Relaxed structures from a DFT study of interstitial H near the interface of amorphous HfO2 on amorphous InGaZnO4

They can include metastable forms and reference structures, such as a clean host or a free molecule. Learned potentials proposed many of the starting structures, and made any amorphous part.

A periodic cell (Ga20HHf40In20O160Zn20, net moment 1 μB), relaxed in r2SCAN:
261
Lattice="11 0 0 0 11 0 0 0 26.3517" pbc="T T T"
O 7.887 1.058 0.037
O 6.068 8.396 0.097
In 1.734 9.309 0.248
O 5.186 0.081 0.447
O 4.388 5.705 0.429
Ga 0.862 4.34 0.71
O 3.455 8.265 0.661
In 9.544 2.16 0.904
O 10.361 5.586 0.864
Zn 5.242 2.023 0.997
O 0.225 7.952 1.117
O 7.626 9.797 1.521
Zn 6.981 7.503 1.603
O 7.183 5.433 1.694
In 4.85 9.575 1.824
O 0.744 10.297 1.838
In 1.879 1.046 1.915
In 9.696 9.572 1.864
O 0.735 2.839 1.965
O 1.844 5.37 1.971
Zn 7.279 0.61 2.077
O 3.658 2.157 2.183
Ga 8.999 5.519 2.234
In 3.652 6.597 2.213
O 6.638 2.432 2.333
O 8.797 7.472 2.282
Ga 0.67 6.777 2.484
O 9.271 0.843 2.634
O 9.225 3.664 2.641
O 5.366 7.758 2.785
O 3.201 10.45 2.821
Zn 2.962 3.778 2.899
Zn 6.208 4.21 2.932
O 2.004 7.837 3.125
O 4.51 4.894 3.45
O 5.844 10.872 3.392
O 10.461 5.939 3.629
Ga 1.615 9.623 3.583
Zn 4.224 0.942 3.715
In 0.104 3.848 3.79
Zn 8.157 2.461 3.864
O 10.349 9.296 3.922
O 1.225 0.625 4.087
O 7.668 6.005 4.517
In 9.127 7.616 4.516
In 10.193 0.383 4.601
O 1.996 4.008 4.575
In 5.788 7.207 4.767
Ga 6.83 10.398 4.845
O 6.759 3.299 5.003
O 3.671 6.82 4.958
O 7.299 8.673 4.976
O 8.161 0.705 5.214
O 10.188 2.641 5.192
O 3.731 1.743 5.386
O 2.068 9.444 5.44
In 3.66 4.8 5.556
Ga 7.27 4.829 5.88
In 2.018 0.638 6.096
Zn 5.416 2.19 6.065
Ga 2.998 8.016 6.133
O 5.97 0.101 6.334
O 5.646 5.616 6.324
O 9.922 7.54 6.471
O 10.96 10.761 6.503
O 4.761 8.477 6.717
Zn 0.39 8.823 6.775
Ga 10.627 3.072 6.94
Ga 7.732 0.998 7.079
O 0.081 4.787 7.409
O 8.342 4.909 7.382
O 1.825 7.461 7.423
Ga 4.875 10.15 7.477
O 0.988 1.94 7.617
O 3.278 4.501 7.588
Ga 9.767 6.114 7.573
O 6.454 2.268 7.696
Zn 5.556 6.969 7.735
O 3.142 10.742 7.719
O 9.183 2.186 7.765
Zn 1.743 5.627 8.078
O 8.452 10.61 8.061
In 10.387 0.42 8.454
O 7.201 7.27 8.698
O 0.588 9.563 8.849
In 7.79 3.491 8.915
O 5.735 10.408 9.068
Zn 2.015 2.283 9.17
Ga 4.193 4.535 9.263
O 4.507 6.45 9.271
O 10.27 6.68 9.323
In 7.568 9.196 9.256
Ga 2.375 10.007 9.258
Zn 5.488 1.398 9.421
O 3.921 2.672 9.562
O 6.082 4.479 10.027
O 3.634 8.909 10.018
O 2.395 5.399 10.116
Ga 10.902 8.338 10.062
O 2.152 0.468 10.31
O 7.151 1.99 10.27
O 10.05 0.945 10.438
Ga 3.15 7.144 10.546
O 9.064 3.966 10.555
In 6.328 6.586 10.552
O 9.275 9.017 10.616
Ga 9.648 5.691 10.761
O 1.312 2.748 10.962
O 1.384 7.904 11.088
O 6.499 8.758 11.115
Ga 4.931 9.846 11.091
In 8.229 0.609 11.326
O 5.087 0.675 11.331
Zn 0.62 0.613 11.549
In 3.39 1.82 11.575
Ga 1.707 4.402 11.619
O 8.189 6.393 11.638
Zn 6.678 3.299 11.699
O 0.012 5.231 11.919
O 4.545 6.745 11.904
O 3.49 3.903 12.134
In 9.824 3.191 12.4
In 8.548 8.424 12.533
O 0.283 9.964 12.579
O 4.251 9.414 12.783
O 7.891 2.148 12.886
Ga 4.437 5.216 12.891
Ga 1.047 8.338 12.958
O 8.081 10.49 13.044
O 10.762 1.565 13.223
O 6.156 4.499 13.156
O 2.654 1.024 13.35
O 2.017 6.688 13.427
O 10.383 7.489 13.415
Zn 5.52 8.208 13.455
O 1.212 3.926 13.605
Zn 7.745 5.727 13.643
O 7.225 7.578 13.86
Zn 10.196 10.721 13.909
O 9.436 4.571 14.016
Hf 0.243 5.716 14.071
Zn 3.297 10.323 14.13
Hf 1.412 2.12 14.454
Hf 7.39 0.946 14.609
O 4.213 5.485 14.733
O 1.86 8.852 14.729
O 5.629 2.249 15.075
Hf 2.981 7.137 15.247
O 4.716 8.188 15.312
Hf 5.659 4.226 15.398
O 8.94 10.87 15.398
O 0.652 0.312 15.527
O 7.363 5.154 15.624
O 8.391 2.335 15.726
O 6.059 10.818 15.709
O 1.509 5.748 15.815
H 9.415 6.9 15.769
O 2.849 2.62 15.862
O 0.062 2.778 15.939
O 10.033 6.173 15.941
O 3.324 10.721 16.044
Hf 9.159 4.177 16.19
Hf 4.497 1.255 16.523
Hf 9.989 1.127 16.568
Hf 5.866 9.015 16.748
Hf 1.346 9.764 16.685
O 7.595 8.104 16.869
O 2.441 7.857 17.134
O 10.82 8.297 17.141
O 5.393 4.272 17.343
Hf 1.735 3.362 17.476
O 10.877 4.434 17.558
Hf 0.676 6.498 17.556
O 8.301 4.616 17.935
O 5.137 7.393 17.9
O 10.462 10.628 17.864
O 5.819 1.457 18.03
Hf 6.732 6.076 18.195
Hf 9.046 8.796 18.166
O 9.342 2.056 18.266
O 3.438 2.274 18.265
O 2.251 10.292 18.339
O 5.117 9.902 18.499
O 2.116 5.152 18.555
O 7.966 10.443 18.581
O 0.989 2.038 18.693
Hf 3.559 8.506 19.006
Hf 5.188 3.197 19.155
O 8.104 7.193 19.179
Hf 9.861 3.859 19.288
O 10.589 6.085 19.331
Hf 9.641 0.518 19.636
O 1.63 7.742 19.611
Hf 2.535 0.852 19.69
O 5.832 5.266 19.721
Hf 6.297 0.25 19.758
O 9.975 8.823 19.998
O 6.821 2.48 20.148
O 4.533 1.264 20.365
Hf 1.414 5.763 20.423
O 8.617 4.801 20.509
O 0.467 0.167 20.596
O 4.242 7.574 20.635
O 2.979 9.911 20.594
O 0.445 4.046 20.729
O 9.661 2.278 20.756
O 4.131 3.823 20.788
O 8.112 0.191 20.936
Hf 9.263 6.718 20.913
Hf 0.771 9.12 21.037
O 2.248 1.984 21.397
O 5.979 9.919 21.423
Hf 4.683 5.704 21.615
Hf 7.559 3.517 21.713
O 0.188 7.009 21.747
O 7.888 7.83 21.846
Hf 0.362 2.254 21.889
O 2.566 5.94 22.02
Hf 4.12 2.326 22.326
O 6.531 5.179 22.282
Hf 4.173 9.217 22.253
Hf 7.899 9.778 22.394
O 2.073 8.693 22.584
O 10.083 9.535 22.555
O 4.025 0.211 22.827
O 6.163 2.413 22.846
O 8.978 5.656 22.841
O 5.092 7.374 23.068
O 4.161 4.28 23.214
O 8.717 2.897 23.255
O 0.592 0.818 23.439
O 0.412 3.409 23.516
Hf 1.529 6.98 23.484
Hf 7.257 6.715 23.553
O 8.52 0.105 23.998
O 7.253 8.759 24.105
O 3.257 2.106 24.284
Hf 9.679 4.433 24.355
Hf 10.396 10.411 24.375
O 6.12 0.307 24.549
O 3.967 9.253 24.488
Hf 7.3 2.003 24.577
O 0.096 6.022 24.606
O 2.956 6.34 24.706
Hf 4.12 0.231 24.865
O 5.897 5.838 24.876
O 0.62 8.62 24.882
Hf 1.197 2.053 25.002
Hf 3.997 4.347 25.186
O 8.492 6.339 25.241
Hf 4.593 7.415 25.322
O 8.217 3.621 25.597
O 5.561 3.054 25.713
Hf 7.268 10.028 25.785
O 10.793 0.793 25.908
O 10.732 3.332 25.909
Hf 10.149 7.271 25.878
O 9.3 9.246 25.897
O 2.25 3.686 25.997
O 2.378 0.378 26.097
Zn 6.837 4.833 26.256

A periodic cell (Ga20HHf40In20O160Zn20, charge -1), relaxed in r2SCAN:
261
Lattice="11 0 0 0 11 0 0 0 26.3517" pbc="T T T"
O 7.881 1.064 0.056
O 6.055 8.406 0.11
In 1.723 9.323 0.234
O 4.38 5.718 0.437
O 5.186 0.095 0.466
Ga 0.866 4.347 0.713
O 3.438 8.275 0.669
In 9.543 2.162 0.901
O 10.382 5.613 0.897
Zn 5.237 2.036 0.995
O 0.205 7.977 1.12
O 7.634 9.794 1.532
Zn 6.982 7.508 1.598
O 7.183 5.434 1.697
In 4.844 9.574 1.818
In 1.882 1.05 1.907
In 9.696 9.564 1.87
O 0.742 10.305 1.852
O 0.745 2.847 1.98
O 1.847 5.37 1.981
Zn 7.269 0.611 2.066
O 3.657 2.161 2.194
Ga 8.995 5.527 2.248
In 3.646 6.607 2.213
O 8.788 7.471 2.316
O 6.626 2.431 2.351
Ga 0.653 6.773 2.462
O 9.228 3.676 2.649
O 9.257 0.874 2.667
O 5.366 7.76 2.79
O 3.202 10.456 2.827
Zn 2.953 3.783 2.894
Zn 6.208 4.214 2.93
O 1.986 7.833 3.117
O 5.85 10.868 3.397
O 4.511 4.886 3.461
O 10.468 5.944 3.646
Ga 1.617 9.62 3.578
Zn 4.233 0.945 3.714
In 0.104 3.852 3.796
Zn 8.16 2.451 3.856
O 10.339 9.303 3.934
O 1.223 0.636 4.1
O 7.682 6.002 4.529
In 9.144 7.61 4.543
In 10.2 0.383 4.623
O 1.996 4.016 4.579
In 5.799 7.211 4.768
Ga 6.846 10.397 4.844
O 3.676 6.831 4.939
O 6.772 3.297 5.007
O 7.312 8.671 4.979
O 8.18 0.69 5.244
O 10.196 2.662 5.215
O 3.745 1.746 5.388
O 2.079 9.444 5.423
In 3.662 4.819 5.545
Ga 7.281 4.824 5.891
In 2.028 0.629 6.094
Zn 5.436 2.171 6.069
Ga 3.009 8.024 6.124
O 5.972 0.101 6.319
O 5.66 5.627 6.314
O 9.923 7.52 6.502
O 10.978 10.742 6.524
O 4.785 8.469 6.69
Zn 0.386 8.8 6.835
Ga 10.633 3.089 6.966
Ga 7.739 0.968 7.111
O 8.345 4.898 7.396
O 1.841 7.45 7.406
O 0.056 4.8 7.487
Ga 4.89 10.136 7.47
O 1.006 1.948 7.597
O 3.292 4.486 7.552
O 6.484 2.265 7.686
Ga 9.733 6.14 7.668
Zn 5.618 6.987 7.734
O 3.139 10.689 7.68
O 9.204 2.172 7.78
Zn 1.756 5.612 8.086
O 8.472 10.58 8.078
In 10.398 0.409 8.473
O 7.255 7.284 8.696
In 7.806 3.472 8.935
O 0.559 9.537 8.888
O 5.776 10.424 9.02
Zn 2.078 2.257 9.133
Ga 4.222 4.53 9.242
O 4.532 6.441 9.214
Ga 2.366 9.973 9.239
In 7.577 9.206 9.333
O 10.21 6.741 9.4
Zn 5.508 1.381 9.451
O 3.965 2.673 9.535
O 6.107 4.49 9.993
O 3.648 8.894 9.958
O 2.448 5.329 10.059
O 2.179 0.474 10.218
Ga 10.885 8.393 10.211
O 7.171 1.96 10.277
O 10.053 0.953 10.44
Ga 3.187 7.107 10.483
O 8.957 4.014 10.626
In 6.355 6.595 10.573
O 9.248 9.105 10.745
O 1.377 2.705 10.935
Ga 9.63 5.727 10.856
O 1.444 7.773 11.008
O 6.414 8.738 11.07
Ga 4.88 9.819 11.111
O 5.032 0.638 11.29
In 8.271 0.646 11.418
Zn 0.672 0.627 11.508
In 3.397 1.824 11.58
Ga 1.74 4.37 11.592
Zn 6.824 3.386 11.689
O 8.185 6.483 11.68
O 4.544 6.705 11.838
O 0.031 5.093 11.866
O 3.502 3.901 12.153
In 9.889 3.185 12.449
O 0.568 9.902 12.402
In 8.628 8.541 12.769
O 4.144 9.357 12.766
O 7.974 2.219 12.88
Ga 4.446 5.231 12.904
Ga 1.183 8.242 12.898
O 7.586 10.577 13.004
O 6.185 4.529 13.147
O 10.767 1.452 13.19
O 10.54 7.318 13.154
O 2.679 1.015 13.352
O 2.124 6.619 13.444
Zn 5.511 8.289 13.464
O 1.176 3.839 13.584
Zn 7.767 5.792 13.667
O 7.165 7.605 13.868
Zn 10.468 10.55 13.923
O 9.41 4.609 13.961
Hf 0.273 5.671 14.094
Zn 3.236 10.285 14.15
H 9.599 9.22 14.203
Hf 1.406 2.068 14.469
Hf 7.325 0.959 14.594
O 4.294 5.5 14.745
O 1.823 8.788 14.751
O 5.579 2.257 15.064
Hf 3.009 7.108 15.292
O 4.696 8.233 15.324
Hf 5.721 4.23 15.387
O 8.784 10.964 15.447
O 0.579 0.26 15.485
O 8.369 2.459 15.682
O 7.361 5.258 15.676
O 5.976 10.837 15.739
O 2.828 2.58 15.863
O 0.064 2.768 15.925
O 1.682 5.615 15.851
O 10.237 6.038 15.862
O 3.248 10.732 16.055
Hf 9.18 4.292 16.159
Hf 4.474 1.244 16.515
Hf 9.9 1.165 16.531
Hf 1.282 9.727 16.712
Hf 5.828 9.04 16.775
O 7.505 8.047 16.93
O 2.382 7.849 17.156
O 10.785 8.259 17.154
O 5.402 4.293 17.327
Hf 0.589 6.409 17.421
Hf 1.733 3.353 17.47
O 10.867 4.352 17.628
O 10.431 10.622 17.81
O 5.07 7.412 17.906
O 5.816 1.477 18.033
O 8.31 4.639 17.956
Hf 6.742 6.108 18.124
Hf 9.023 8.765 18.137
O 9.292 1.995 18.289
O 3.441 2.289 18.272
O 2.204 10.272 18.363
O 5.067 9.934 18.518
O 2.098 5.138 18.56
O 7.922 10.402 18.571
O 0.996 2.016 18.701
Hf 3.524 8.507 19.006
Hf 5.196 3.225 19.133
O 8.105 7.187 19.195
Hf 9.811 3.796 19.282
O 10.582 6.128 19.312
Hf 9.646 0.446 19.623
Hf 6.287 0.262 19.738
Hf 2.53 0.857 19.681
O 5.826 5.301 19.688
O 1.656 7.779 19.706
O 9.964 8.923 19.979
O 6.818 2.507 20.154
O 4.534 1.276 20.377
Hf 1.374 5.768 20.366
O 8.625 4.79 20.539
O 0.481 0.181 20.614
O 2.975 9.934 20.62
O 0.403 4.047 20.736
O 4.256 7.605 20.653
O 9.659 2.226 20.753
O 4.151 3.835 20.783
O 8.094 0.183 20.923
Hf 9.252 6.705 20.898
Hf 0.781 9.13 21.037
O 2.25 2.001 21.394
O 5.971 9.927 21.44
Hf 4.673 5.723 21.571
Hf 7.53 3.536 21.718
O 0.151 7.029 21.755
Hf 0.354 2.251 21.861
O 7.892 7.833 21.855
O 2.546 5.936 21.98
Hf 4.17 9.227 22.245
Hf 4.112 2.337 22.31
O 6.51 5.204 22.275
Hf 7.888 9.785 22.384
O 2.069 8.691 22.607
O 10.059 9.553 22.573
O 4.019 0.227 22.839
O 6.152 2.423 22.871
O 8.952 5.655 22.866
O 5.082 7.388 23.086
O 8.708 2.899 23.248
O 4.146 4.29 23.206
O 0.591 0.821 23.449
Hf 1.525 6.96 23.44
O 0.394 3.402 23.519
Hf 7.242 6.727 23.553
O 8.504 0.124 24.01
O 7.244 8.77 24.114
O 3.249 2.123 24.293
Hf 9.679 4.428 24.338
Hf 10.388 10.421 24.369
O 3.958 9.27 24.51
O 6.113 0.315 24.567
Hf 7.305 2.001 24.569
O 0.091 6.024 24.605
O 2.948 6.342 24.7
Hf 4.116 0.246 24.864
O 5.886 5.84 24.882
O 0.603 8.636 24.885
Hf 1.189 2.069 24.994
Hf 3.994 4.353 25.17
O 8.478 6.363 25.267
Hf 4.577 7.421 25.312
O 8.22 3.621 25.595
O 5.558 3.07 25.726
Hf 7.264 10.03 25.786
O 10.789 0.812 25.922
O 10.729 3.351 25.924
Hf 10.148 7.28 25.865
O 9.292 9.258 25.903
O 2.249 3.695 26.003
O 2.375 0.388 26.113
Zn 6.839 4.837 26.25

A periodic cell (Ga20HHf40In20O160Zn20, charge -1), relaxed in r2SCAN:
261
Lattice="11 0 0 0 11 0 0 0 26.3517" pbc="T T T"
O 7.868 1.062 0.059
O 6.047 8.413 0.108
In 1.722 9.33 0.226
O 4.38 5.723 0.437
O 5.18 0.104 0.466
Ga 0.876 4.355 0.716
O 3.432 8.28 0.672
In 9.528 2.178 0.881
O 10.389 5.623 0.901
Zn 5.234 2.042 0.989
O 0.201 7.987 1.119
O 7.627 9.793 1.534
Zn 6.977 7.512 1.589
O 7.182 5.439 1.686
In 4.842 9.578 1.813
In 1.885 1.059 1.9
In 9.695 9.577 1.856
O 0.745 10.313 1.851
O 0.762 2.863 1.99
O 1.846 5.381 1.989
Zn 7.264 0.615 2.057
O 3.66 2.171 2.197
Ga 8.994 5.532 2.237
In 3.64 6.615 2.204
O 8.78 7.472 2.316
O 6.62 2.441 2.353
Ga 0.647 6.785 2.464
O 9.254 0.886 2.65
O 9.227 3.684 2.642
O 5.361 7.763 2.788
O 3.205 10.463 2.828
Zn 2.95 3.79 2.901
Zn 6.187 4.228 2.898
O 1.98 7.842 3.129
O 5.848 10.876 3.394
O 4.506 4.897 3.47
O 10.462 5.952 3.648
Ga 1.621 9.633 3.574
Zn 4.233 0.954 3.71
Zn 8.145 2.463 3.837
In 0.102 3.864 3.792
O 10.324 9.316 3.926
O 1.227 0.641 4.096
O 7.666 6.006 4.536
In 9.126 7.623 4.526
In 10.196 0.398 4.597
O 1.993 4.016 4.59
In 5.79 7.202 4.761
Ga 6.839 10.4 4.84
O 6.777 3.287 5.025
O 3.673 6.837 4.951
O 7.293 8.672 4.99
O 8.172 0.697 5.228
O 10.198 2.659 5.2
O 3.742 1.753 5.389
O 2.079 9.458 5.429
In 3.642 4.825 5.563
Ga 7.268 4.824 5.892
In 2.027 0.642 6.093
Zn 5.433 2.178 6.064
Ga 3 8.031 6.126
O 5.968 0.106 6.321
O 5.639 5.613 6.32
O 9.915 7.539 6.483
O 10.973 10.755 6.5
O 4.763 8.479 6.715
Zn 0.39 8.814 6.795
Ga 10.631 3.083 6.948
Ga 7.74 0.994 7.087
O 0.07 4.795 7.44
O 8.344 4.903 7.39
O 1.82 7.453 7.395
Ga 4.881 10.153 7.474
O 1.002 1.951 7.6
O 3.272 4.527 7.586
Ga 9.754 6.127 7.607
O 6.468 2.267 7.698
Zn 5.558 6.97 7.734
O 3.143 10.732 7.707
O 9.195 2.182 7.764
O 8.467 10.599 8.046
Zn 1.734 5.64 8.121
In 10.405 0.405 8.441
O 7.213 7.268 8.669
In 7.802 3.48 8.932
O 0.599 9.544 8.852
O 5.764 10.427 9.034
Zn 2.002 2.314 9.174
In 7.571 9.194 9.245
Ga 4.192 4.547 9.274
O 4.513 6.456 9.265
O 10.267 6.704 9.342
Ga 2.381 10.016 9.265
Zn 5.499 1.411 9.44
O 3.925 2.689 9.54
O 6.096 4.48 10.004
O 3.647 8.921 10.005
O 2.398 5.417 10.118
Ga 10.903 8.366 10.12
O 2.134 0.495 10.274
O 7.184 1.961 10.272
O 10.107 0.939 10.399
O 9.031 3.978 10.583
In 6.333 6.597 10.554
Ga 3.158 7.157 10.559
O 9.262 9.055 10.602
Ga 9.63 5.706 10.785
O 1.333 2.796 10.948
O 1.409 7.914 11.102
O 6.496 8.766 11.059
Ga 4.946 9.854 11.105
O 5.044 0.689 11.283
In 8.337 0.66 11.366
Zn 0.651 0.603 11.573
In 3.374 1.852 11.572
O 8.175 6.443 11.612
Zn 6.77 3.329 11.71
Ga 1.697 4.444 11.675
O 10.988 5.242 11.917
O 4.55 6.75 11.887
O 3.49 3.923 12.135
In 9.887 3.245 12.464
In 8.541 8.447 12.548
O 0.24 9.92 12.521
O 4.285 9.447 12.78
O 7.94 2.163 12.883
Ga 4.459 5.225 12.892
Ga 1.067 8.32 12.998
O 8.002 10.491 13
O 6.185 4.519 13.136
O 10.764 1.531 13.179
O 2.606 0.999 13.299
O 10.369 7.49 13.345
O 2.026 6.591 13.418
Zn 5.454 8.19 13.519
O 1.133 3.904 13.585
Zn 7.752 5.777 13.735
O 7.184 7.601 13.838
O 9.359 4.597 13.989
Zn 10.309 10.69 13.958
Zn 3.285 10.317 14.142
Hf 0.193 5.759 14.157
Hf 1.415 2.116 14.466
Hf 7.41 0.92 14.605
O 1.925 8.914 14.645
O 4.248 5.463 14.715
O 5.648 2.219 15.046
Hf 2.872 6.997 15.294
O 4.619 8.12 15.32
Hf 5.663 4.197 15.39
H 0.896 7.144 15.41
O 8.979 10.845 15.357
O 0.673 0.293 15.51
O 8.398 2.304 15.717
O 7.33 5.17 15.687
O 6.096 10.786 15.71
O 2.89 2.54 15.818
O 0.045 2.774 15.902
O 10.152 5.932 15.931
O 1.832 5.263 16.051
O 3.387 10.679 16.072
Hf 9.171 4.195 16.214
Hf 4.522 1.234 16.515
Hf 9.996 1.127 16.562
Hf 5.761 8.992 16.733
Hf 1.308 9.698 16.698
O 7.468 8.045 16.922
O 2.38 7.834 17.156
O 10.767 8.269 17.151
O 5.367 4.263 17.324
Hf 0.601 6.384 17.339
Hf 1.817 3.437 17.427
O 10.888 4.315 17.663
O 10.481 10.607 17.826
O 5.063 7.383 17.927
O 5.858 1.46 18.027
O 8.296 4.59 17.973
Hf 6.732 6.096 18.123
Hf 9.018 8.744 18.131
O 3.48 2.289 18.237
O 9.332 1.985 18.282
O 2.227 10.269 18.336
O 5.09 9.91 18.502
O 2.14 5.134 18.631
O 7.964 10.415 18.558
O 1.04 2.035 18.667
Hf 3.526 8.498 19.016
Hf 5.213 3.206 19.141
O 8.1 7.173 19.183
Hf 9.84 3.775 19.303
O 10.59 6.148 19.295
Hf 9.653 0.425 19.628
Hf 2.524 0.877 19.639
Hf 6.297 0.24 19.724
O 5.835 5.283 19.687
O 1.666 7.799 19.727
O 9.956 8.93 19.98
O 6.84 2.502 20.158
O 4.549 1.279 20.354
Hf 1.359 5.783 20.356
O 8.643 4.787 20.546
O 0.496 0.18 20.605
O 2.986 9.938 20.609
O 4.264 7.603 20.662
O 9.679 2.201 20.756
O 4.17 3.824 20.788
O 0.399 4.051 20.761
O 8.092 0.173 20.919
Hf 9.256 6.707 20.885
Hf 0.786 9.136 21.036
O 2.263 1.996 21.379
O 5.972 9.92 21.436
Hf 4.662 5.718 21.57
Hf 7.525 3.549 21.716
O 0.137 7.05 21.765
Hf 0.372 2.244 21.857
O 7.895 7.832 21.851
O 2.539 5.939 21.979
Hf 4.169 9.231 22.237
Hf 4.116 2.33 22.302
O 6.504 5.214 22.274
Hf 7.889 9.783 22.382
O 2.07 8.698 22.609
O 10.052 9.568 22.574
O 4.025 0.229 22.835
O 6.152 2.426 22.874
O 8.948 5.657 22.874
O 5.079 7.394 23.095
O 8.703 2.905 23.243
O 4.141 4.291 23.205
Hf 1.524 6.964 23.432
O 0.602 0.819 23.452
O 0.394 3.396 23.523
Hf 7.242 6.73 23.55
O 8.501 0.133 24.013
O 7.25 8.77 24.115
O 3.249 2.124 24.291
Hf 9.687 4.425 24.329
Hf 10.388 10.428 24.366
O 3.947 9.275 24.515
O 6.11 0.312 24.564
Hf 7.306 1.997 24.561
O 0.091 6.027 24.602
O 2.945 6.344 24.702
Hf 4.114 0.249 24.86
O 5.885 5.84 24.879
O 0.598 8.644 24.884
Hf 1.192 2.075 24.995
Hf 3.999 4.357 25.167
O 8.474 6.366 25.277
Hf 4.572 7.424 25.304
O 8.236 3.607 25.604
O 5.564 3.075 25.723
Hf 7.263 10.031 25.783
O 10.782 0.825 25.922
O 10.74 3.364 25.929
Hf 10.148 7.283 25.861
O 9.291 9.266 25.907
O 2.26 3.696 26.01
O 2.373 0.395 26.114
Zn 6.856 4.84 26.234
